Relaxed structures: Pnnm NiSb2(110) on P213 PtAl(110)

3 cells of NiSb2(110) on 3 of PtAl(110), with [1-10] along [1-11]; the film is strained by +3.5% and +3.3% in the plane and −2.0% along its normal. The learned potential PET-MAD placed the film on the substrate, for up to three pairs of terminations. DFT then relaxed up to 6 Å on each side of the interface, with the rest of the substrate held and the rest of the film rigid, and the same atoms of each slab alone.

The interface (48 Al, 18 Ni, 48 Pt and 36 Sb atoms), relaxed in r2SCAN+rVV10:
150
Lattice="4.8691 6.886 0 -9.7383 6.886 0 0 0 38.4" pbc="T T F"
Al 0.176 1.624 7.012
Al -4.693 8.51 7.012
Al 0.176 8.51 7.012
Al -6.871 6.818 7.332
Al -2.001 6.818 7.332
Al 2.868 6.818 7.332
Pt -4.418 6.193 7.801
Pt 0.451 6.193 7.801
Pt -4.418 13.079 7.801
Al -2.97 4.099 7.932
Al 1.899 4.099 7.932
Al -2.97 10.985 7.932
Pt -0.57 3.482 8.37
Pt -5.439 10.368 8.37
Pt -0.57 10.368 8.37
Pt -7.781 8.639 8.891
Pt -2.912 8.639 8.891
Pt 1.957 8.639 8.891
Al -0.487 1.108 9.636
Pt -6.836 5.826 9.643
Pt -1.967 5.826 9.643
Pt 2.902 5.826 9.643
Al -5.356 7.994 9.636
Al -0.487 7.994 9.636
Al -4.431 5.159 10.246
Al 0.438 5.159 10.246
Al -4.431 12.045 10.246
Al -1.949 3.44 10.64
Al -6.818 10.326 10.64
Al -1.949 10.326 10.64
Pt 0.471 2.801 11.305
Al -7.783 7.542 11.321
Al -2.914 7.542 11.321
Al 1.956 7.542 11.321
Pt -4.398 9.687 11.305
Pt 0.471 9.687 11.305
Pt -5.335 6.896 11.977
Pt -0.466 6.896 11.977
Pt 4.403 6.896 11.977
Pt -2.897 5.165 12.371
Pt 1.972 5.165 12.371
Pt -2.897 12.05 12.371
Pt -1.972 2.376 13.025
Al -5.327 4.516 13.025
Al -0.458 4.516 13.025
Pt -6.841 9.262 13.025
Pt -1.972 9.262 13.025
Al -5.327 11.402 13.025
Al 0.458 1.722 13.673
Al -4.411 8.607 13.673
Al 0.458 8.607 13.673
Al -6.846 6.886 14.099
Al -1.976 6.886 14.099
Al 2.893 6.886 14.099
Al -2.905 4.079 14.732
Al 1.969 4.09 14.726
Pt -4.417 6.239 14.742
Pt 0.46 6.244 14.729
Al -2.883 10.99 14.751
Pt -4.401 13.116 14.758
Pt -0.47 3.436 15.366
Pt -5.313 10.337 15.367
Pt -0.466 10.32 15.39
Pt -7.777 8.594 15.796
Pt -2.899 8.602 15.815
Pt 1.945 8.582 15.825
Pt -1.985 5.81 16.428
Pt 2.898 5.843 16.437
Al -0.475 1.059 16.495
Pt -6.864 5.842 16.5
Al -5.351 7.965 16.466
Al -0.466 7.953 16.488
Al -4.44 5.156 17.092
Al 0.447 5.217 17.073
Al -4.439 12.101 17.168
Al -6.848 10.364 17.42
Al -2.01 3.402 17.487
Al -1.973 10.336 17.526
Pt 0.494 2.781 18.039
Pt -4.379 9.69 18.096
Al -2.891 7.533 18.189
Pt 0.452 9.66 18.174
Al -7.827 7.528 18.32
Al 1.947 7.546 18.311
Pt -5.361 6.88 18.837
Pt -0.465 6.939 18.895
Pt 4.354 6.938 18.959
Pt -2.977 5.188 19.135
Pt 1.953 5.161 19.123
Pt -2.893 12.052 19.245
Al -0.488 4.46 19.579
Pt -6.701 9.373 19.678
Al -5.345 4.472 19.84
Pt -1.95 9.285 19.837
Pt -2.045 2.492 19.871
Al -5.245 11.499 19.961
Sb -4.475 8.534 20.823
Sb -1.669 6.289 21.318
Sb 1.59 3.887 21.446
Ni 3.055 5.931 21.52
Ni -4.242 5.989 21.493
Ni -0.216 8.367 21.513
Ni -3.328 10.72 21.543
Sb -0.416 1.117 21.558
Ni -0.942 3.775 21.846
Ni -7.671 8.289 21.785
Sb -3.533 3.47 21.932
Sb -6.845 5.956 21.908
Sb 1.364 7.089 23.078
Sb -1.904 9.336 23.146
Sb -5.115 11.587 23.101
Sb -3.576 6.986 23.817
Sb -6.729 9.254 23.883
Sb -0.27 4.81 23.965
Sb -0.305 1.25 24.761
Sb -3.537 3.543 24.894
Sb -6.798 5.802 24.903
Ni 1.225 3.362 25.434
Ni 1.997 7.942 25.389
Ni -1.241 10.218 25.424
Ni -4.503 12.536 25.391
Ni -2.079 5.684 25.451
Ni -5.297 7.914 25.451
Sb 2.676 5.457 25.946
Sb -0.57 7.752 25.946
Sb -3.816 10.047 25.946
Sb -0.555 4.324 27.071
Sb -3.801 6.619 27.071
Sb -7.047 8.915 27.071
Sb -2.184 2.017 27.695
Sb -5.43 4.312 27.695
Sb -8.676 6.607 27.695
Sb 2.683 5.459 28.983
Sb -0.563 7.754 28.983
Sb -3.809 10.05 28.983
Ni -0.676 0.706 29.223
Ni -3.922 3.001 29.223
Ni -7.168 5.296 29.223
Ni 0.09 5.239 29.288
Ni -3.156 7.534 29.288
Ni -6.402 9.83 29.288
Sb 0.797 2.794 29.913
Sb -2.449 5.089 29.913
Sb -5.695 7.384 29.913
Sb -2.368 1.756 30.863
Sb -5.614 4.052 30.863
Sb -8.86 6.347 30.863
Sb 0.83 6.273 31.428
Sb -2.416 8.569 31.428
Sb -5.662 10.864 31.428

The strained slab of Pnnm NiSb2(110) alone (18 Ni and 36 Sb atoms), relaxed in r2SCAN+rVV10:
54
Lattice="4.8691 6.886 0 -9.7383 6.886 0 0 0 24" pbc="T T F"
Sb 1.571 3.913 6.87
Sb -1.675 6.208 6.87
Sb -4.921 8.504 6.87
Ni -0.965 3.769 7.381
Ni 3.031 5.979 7.414
Ni -4.211 6.065 7.381
Ni -0.215 8.274 7.414
Ni -7.457 8.36 7.381
Ni -3.461 10.569 7.414
Sb -0.321 1.237 7.562
Sb -3.567 3.533 7.562
Sb -6.813 5.828 7.562
Sb 1.362 7.062 8.81
Sb -1.884 9.357 8.81
Sb -5.13 11.652 8.81
Sb -0.272 4.749 9.522
Sb -3.518 7.044 9.522
Sb -6.764 9.339 9.522
Sb -0.301 1.265 10.471
Sb -3.547 3.56 10.471
Sb -6.793 5.856 10.471
Ni 1.188 3.371 11.129
Ni -2.058 5.666 11.129
Ni -5.304 7.961 11.129
Ni 1.992 7.953 11.098
Ni -1.254 10.248 11.098
Ni -4.5 12.543 11.098
Sb 2.666 5.466 11.635
Sb -0.58 7.761 11.635
Sb -3.826 10.056 11.635
Sb -0.565 4.333 12.76
Sb -3.811 6.628 12.76
Sb -7.057 8.924 12.76
Sb -2.194 2.026 13.384
Sb -5.44 4.321 13.384
Sb -8.686 6.616 13.384
Sb 2.673 5.468 14.672
Sb -0.573 7.763 14.672
Sb -3.819 10.059 14.672
Ni -0.685 0.715 14.912
Ni -3.932 3.01 14.912
Ni -7.178 5.305 14.912
Ni 0.08 5.248 14.977
Ni -3.166 7.543 14.977
Ni -6.412 9.838 14.977
Sb 0.787 2.803 15.602
Sb -2.459 5.098 15.602
Sb -5.705 7.393 15.602
Sb -2.377 1.765 16.551
Sb -5.623 4.06 16.551
Sb -8.87 6.356 16.551
Sb 0.82 6.282 17.116
Sb -2.426 8.578 17.116
Sb -5.672 10.873 17.116

The interface (48 Al, 18 Ni, 48 Pt and 36 Sb atoms), relaxed in r2SCAN+rVV10:
150
Lattice="4.8691 6.886 0 -9.7383 6.886 0 0 0 38.4" pbc="T T F"
Pt -2.84 5.032 6.956
Pt 2.029 5.032 6.956
Pt -2.84 11.918 6.956
Al -5.292 4.476 7.388
Al -0.423 4.476 7.388
Al -5.292 11.361 7.388
Pt -1.963 2.414 7.506
Pt -6.832 9.3 7.506
Pt -1.963 9.3 7.506
Al 0.444 1.681 7.954
Al -4.425 8.567 7.954
Al 0.444 8.567 7.954
Al -6.82 6.925 8.296
Al -1.951 6.926 8.296
Al 2.919 6.925 8.296
Pt -4.443 6.256 9.027
Pt 0.426 6.256 9.027
Pt -4.443 13.142 9.027
Al -2.893 4.077 9.184
Al 1.976 4.077 9.184
Al -2.893 10.963 9.184
Pt -0.428 3.443 9.82
Pt -5.297 10.329 9.82
Pt -0.428 10.329 9.82
Pt -7.788 8.584 10.183
Pt -2.919 8.584 10.183
Pt 1.951 8.584 10.183
Al -0.478 1.06 10.798
Pt -6.843 5.829 10.785
Pt -1.973 5.829 10.785
Pt 2.896 5.829 10.785
Al -5.347 7.946 10.798
Al -0.478 7.946 10.798
Al -4.397 5.186 11.47
Al 0.472 5.186 11.47
Al -4.397 12.072 11.47
Al -1.974 3.44 11.892
Al -6.843 10.326 11.892
Al -1.974 10.326 11.892
Pt 0.462 2.789 12.536
Al -7.762 7.534 12.536
Al -2.893 7.534 12.536
Al 1.976 7.534 12.536
Pt -4.407 9.675 12.536
Pt 0.462 9.675 12.536
Pt -5.332 6.886 13.19
Pt -0.463 6.886 13.19
Pt 4.407 6.886 13.19
Pt -2.897 5.165 13.604
Pt 1.972 5.165 13.604
Pt -2.897 12.05 13.604
Pt -1.972 2.376 14.258
Al -5.327 4.516 14.258
Al -0.458 4.516 14.258
Pt -6.841 9.262 14.258
Pt -1.972 9.262 14.258
Al -5.327 11.402 14.258
Al 0.453 1.713 14.878
Al -4.404 8.613 14.921
Al 0.448 8.598 14.905
Al -6.835 6.881 15.309
Al -1.969 6.891 15.339
Al 2.89 6.868 15.32
Pt -4.41 13.098 15.943
Al -2.899 4.097 15.98
Al 1.981 4.099 15.972
Pt -4.393 6.229 15.963
Pt 0.452 6.214 15.993
Al -2.897 10.968 15.989
Pt -0.451 3.455 16.607
Pt -0.477 10.313 16.63
Pt -5.324 10.323 16.651
Pt -7.759 8.636 16.96
Pt 1.977 8.619 16.979
Pt -2.88 8.621 17.09
Al -0.455 1.096 17.572
Pt 2.868 5.743 17.706
Pt -6.821 5.792 17.668
Pt -1.968 5.793 17.741
Al -0.486 7.934 17.695
Al -5.324 7.967 17.683
Al -4.364 5.145 18.346
Al -4.347 12.035 18.384
Al 0.5 5.078 18.475
Al -1.899 3.513 18.768
Al -6.829 10.336 18.878
Al -1.991 10.442 18.901
Al -7.756 7.555 19.218
Al 1.855 7.376 19.29
Pt 0.621 9.627 19.266
Pt 0.574 2.793 19.449
Al -2.975 7.405 19.411
Pt -4.34 9.698 19.413
Pt 4.35 6.929 19.786
Pt -0.512 6.795 20.048
Pt -5.351 6.85 19.958
Sb -5.061 4.327 21.189
Sb -1.697 2 21.278
Ni -6.948 8.561 21.425
Ni -0.336 4.119 21.508
Ni -2.711 10.733 21.501
Sb -8.37 6.314 21.558
Ni -3.479 6.385 21.696
Ni 0.599 8.56 21.678
Sb -5.348 10.52 21.761
Sb -1.959 8.369 22.032
Sb 1.194 6.011 22.118
Ni 3.677 6.024 22.064
Sb 1.213 2.783 23.06
Sb -5.349 7.35 23.101
Sb -2.047 4.975 23.175
Sb -3.727 2.669 23.896
Sb -2.079 11.77 23.887
Sb -0.443 0.491 23.983
Sb -5.351 10.692 24.871
Sb 1.114 6.109 24.999
Sb -2.095 8.357 24.966
Ni 1.818 3.603 25.431
Ni -4.691 8.194 25.448
Ni -1.443 5.873 25.483
Ni 2.61 8.224 25.519
Ni -0.606 10.479 25.503
Ni -3.838 12.801 25.49
Sb -0.76 3.412 25.999
Sb -4.006 5.707 25.999
Sb -7.252 8.002 25.999
Sb 4.124 6.87 27.124
Sb 0.878 9.165 27.124
Sb -2.368 11.46 27.124
Sb 2.495 4.562 27.748
Sb -0.751 6.858 27.748
Sb -3.997 9.153 27.748
Sb -0.753 3.414 29.036
Sb -4 5.71 29.036
Sb -7.246 8.005 29.036
Ni -0.1 0.899 29.341
Ni -3.347 3.194 29.341
Ni -6.593 5.489 29.341
Ni 0.757 5.547 29.276
Ni -2.489 7.842 29.276
Ni -5.735 10.137 29.276
Sb 2.23 7.635 29.966
Sb -1.016 9.93 29.966
Sb -4.263 12.225 29.966
Sb 2.311 4.302 30.916
Sb -0.935 6.597 30.916
Sb -4.181 8.893 30.916
Sb 0.64 1.933 31.48
Sb -2.607 4.228 31.48
Sb -5.853 6.524 31.48

The interface (48 Al, 18 Ni, 48 Pt and 36 Sb atoms), relaxed in r2SCAN+rVV10:
150
Lattice="4.8691 6.886 0 -9.7383 6.886 0 0 0 38.4" pbc="T T F"
Al -6.765 6.801 6.952
Al -1.896 6.801 6.952
Al 2.973 6.801 6.952
Al -2.942 4.067 7.501
Al 1.927 4.067 7.501
Pt -4.327 6.176 7.477
Pt 0.542 6.176 7.477
Al -2.942 10.953 7.501
Pt -4.327 13.062 7.477
Pt -0.538 3.518 8.096
Pt -5.407 10.404 8.096
Pt -0.538 10.404 8.096
Pt -7.771 8.619 8.349
Pt -2.902 8.619 8.349
Pt 1.967 8.619 8.349
Al -0.438 1.143 9.006
Al -5.307 8.029 9.006
Al -0.438 8.029 9.006
Pt -6.83 5.836 9.261
Pt -1.961 5.836 9.261
Pt 2.909 5.836 9.261
Al -4.416 5.156 9.815
Al 0.453 5.156 9.815
Al -4.416 12.042 9.815
Al -1.966 3.401 10.187
Al -6.835 10.287 10.187
Al -1.966 10.287 10.187
Al -7.782 7.553 10.833
Al -2.913 7.553 10.833
Al 1.956 7.553 10.833
Pt 0.482 2.771 10.858
Pt -4.387 9.657 10.858
Pt 0.483 9.657 10.858
Pt -5.337 6.901 11.505
Pt -0.467 6.901 11.505
Pt 4.402 6.901 11.505
Pt -2.905 5.157 11.935
Pt 1.965 5.157 11.935
Pt -2.905 12.043 11.935
Pt -1.972 2.376 12.563
Al -5.327 4.516 12.563
Al -0.458 4.516 12.563
Pt -6.841 9.262 12.563
Pt -1.972 9.262 12.563
Al -5.327 11.402 12.563
Al 0.458 1.722 13.212
Al -4.411 8.607 13.212
Al 0.458 8.607 13.212
Al -6.846 6.886 13.637
Al -1.976 6.886 13.637
Al 2.893 6.886 13.637
Al -2.893 4.091 14.285
Al 1.976 4.091 14.285
Pt -4.407 6.232 14.285
Pt 0.462 6.232 14.285
Al -2.893 10.977 14.285
Pt -4.407 13.118 14.285
Pt -0.464 3.436 14.908
Pt -5.325 10.326 14.939
Pt -0.462 10.317 14.933
Pt -7.758 8.598 15.36
Pt -2.912 8.593 15.361
Pt 1.955 8.586 15.352
Al -0.478 1.064 15.979
Pt -6.834 5.8 16.014
Pt -1.958 5.82 16.006
Pt 2.905 5.817 16.012
Al -5.326 7.953 16.011
Al -0.473 7.95 16.003
Al -4.393 5.169 16.644
Al 0.483 5.194 16.658
Al -4.387 12.075 16.67
Al -1.997 3.458 17.002
Al -6.846 10.357 17.049
Al -1.989 10.32 17.051
Pt 0.462 2.8 17.598
Al -7.756 7.495 17.704
Al -2.868 7.497 17.744
Pt 0.503 9.648 17.658
Pt -4.387 9.718 17.68
Al 1.985 7.459 17.775
Pt -5.322 6.873 18.414
Pt -0.43 6.906 18.436
Pt 4.398 6.866 18.411
Pt -2.946 5.175 18.777
Pt 1.925 5.132 18.855
Pt -2.945 12.068 18.884
Pt -1.904 2.364 19.277
Al -5.429 4.426 19.277
Al -0.526 4.568 19.279
Pt -1.842 9.19 19.375
Pt -6.784 9.295 19.353
Al -5.361 11.475 19.45
Al 0.541 1.722 19.865
Al -4.236 8.691 19.902
Al 0.631 8.687 20.086
Sb -7.078 6.997 20.875
Sb -3.953 5.405 21.307
Ni -1.438 5.559 21.479
Sb 1.14 5.787 21.537
Ni -4.096 12.255 21.474
Ni 1.67 3.148 21.572
Ni 2.468 7.93 21.631
Ni -0.645 10.197 21.622
Sb -0.91 3.075 21.709
Ni -4.765 7.715 21.905
Sb -2.136 8.05 21.876
Sb -5.562 10.195 22.072
Sb 4.273 6.775 23.106
Sb 0.987 9.198 23.247
Sb -2.329 11.333 23.175
Sb 1.083 2.22 23.884
Sb -2.191 4.664 23.926
Sb -5.587 6.744 24.021
Sb 1.065 5.719 24.787
Sb -2.227 8.024 24.927
Sb -5.462 10.304 25.004
Ni 3.603 5.909 25.423
Ni -0.431 3.598 25.452
Ni -3.728 5.909 25.518
Ni -6.962 8.188 25.538
Ni 0.35 8.175 25.453
Ni -2.908 10.493 25.479
Sb -1.958 1.496 25.998
Sb -5.204 3.791 25.998
Sb -8.45 6.087 25.998
Sb 1.279 2.625 27.124
Sb -1.967 4.92 27.124
Sb -5.213 7.215 27.124
Sb 2.911 4.93 27.748
Sb -0.335 7.225 27.748
Sb -3.581 9.52 27.748
Sb -1.958 1.489 29.035
Sb -5.204 3.784 29.035
Sb -8.45 6.08 29.035
Ni 0.631 1.712 29.34
Ni -2.615 4.007 29.34
Ni 1.404 6.24 29.275
Ni -5.861 6.302 29.34
Ni -1.842 8.535 29.275
Ni -5.088 10.83 29.275
Sb -0.073 4.155 29.965
Sb -3.32 6.451 29.965
Sb -6.566 8.746 29.965
Sb 3.096 5.189 30.915
Sb -0.15 7.485 30.915
Sb -3.396 9.78 30.915
Sb -0.097 0.669 31.48
Sb -3.343 2.965 31.48
Sb -6.589 5.26 31.48
